Relaxed point defects in BeCaO2 (I-42d)

Each is one defect in a periodic cell, named by the atoms that it adds and removes. Nearby atoms may have rearranged, and its site needn't be the most stable one. Unless it was free, the lattice is the bulk crystal's, which may come from another functional.

One O vacancy (Be24Ca24O47), relaxed in r2SCAN:
95
Lattice="0 10.0382 0 2.5096 2.5096 9.6203 10.0382 -15.0574 0" pbc="T T T"
Be 0.017 5.05 0.005
O 9.267 -6.305 0.659
O 4.285 -1.238 0.683
O 5.781 -3.698 0.805
O 5.697 1.322 0.831
O 0.72 6.354 0.795
O 9.26 -11.117 0.909
O 4.251 3.88 0.865
Be 9.957 -7.465 1.58
Ca 7.53 -5.136 1.594
Be 4.952 -2.418 1.583
Ca 2.49 -0.154 1.602
Ca 7.364 -0.094 1.644
Be 4.946 2.575 1.627
Ca 2.371 4.918 1.635
Be 9.92 -12.388 1.669
O 3.56 -3.198 2.236
O 8.592 -8.234 2.282
O 8.605 -3.194 2.296
O 3.586 1.788 2.312
O 6.102 -6.761 2.545
O 1.031 8.309 2.541
O 6.031 -1.728 2.582
O 1.045 3.264 2.594
Ca 4.969 -4.85 3.012
Ca 9.935 -9.881 3.172
Be 7.43 -7.463 3.208
Be 7.388 -2.464 3.222
Be 2.406 2.558 3.227
Be 2.368 7.573 3.191
Ca 10.048 -4.817 3.266
Ca 4.97 0.182 3.366
O 8.248 -6.113 3.807
O 3.194 -1.135 3.835
O 3.225 3.924 3.816
O 8.207 -1.141 3.869
O 6.736 -3.671 4.129
O 1.734 6.374 4.127
O 1.769 1.412 4.225
O 6.791 1.406 4.196
Ca 9.923 -7.395 4.745
Be 7.533 -4.974 4.783
Ca 4.89 -2.423 4.76
Ca 9.932 -2.338 4.832
Be 2.516 0.036 4.806
Be 7.53 0.025 4.817
Ca 4.932 2.733 4.778
Be 2.515 5.054 4.795
O 11.314 -5.769 5.534
O 6.263 -0.758 5.533
O 11.37 -10.799 5.621
O 8.855 -9.337 5.623
O 6.385 -5.766 5.637
O 8.816 -4.273 5.639
O 3.848 0.723 5.6
O 3.793 5.742 5.662
Be 10.112 -10.106 6.432
Be 10.108 -5.089 6.392
Ca 7.385 -2.513 6.436
Be 5.074 -0.073 6.426
Ca 2.406 2.392 6.395
Ca 7.415 2.371 6.411
Be 5.1 4.958 6.402
Ca 2.372 7.499 6.44
O 4.338 3.547 7.031
O 9.334 -6.48 7.059
O 4.278 -1.404 7.137
O 9.318 -1.422 7.113
O 10.796 -3.971 7.346
O 10.813 -8.987 7.39
O 5.801 1.027 7.393
O 5.758 6.099 7.359
Ca 7.688 -5.069 7.819
Ca 2.726 4.954 7.881
Be 10.098 -7.64 8.022
Be 10.07 -2.634 8.01
Be 5.094 2.402 8.012
Be 5.035 7.43 8.03
Ca 2.647 10.029 8.122
Ca 7.737 -0.02 8.167
O 11.426 -6.817 8.627
O 6.411 -1.81 8.639
O 11.445 -1.827 8.622
O 6.43 3.23 8.609
O 8.869 -3.296 8.944
O 3.915 1.799 9.006
O 8.954 1.787 9.018
O 3.862 6.766 8.988
Ca 10.099 -5.155 9.568
Be 7.562 -2.514 9.609
Ca 5.159 -0.119 9.556
Ca 10.306 -0.076 9.596
Be 2.522 2.469 9.581
Be 7.568 2.546 9.599
Ca 5.225 4.958 9.576
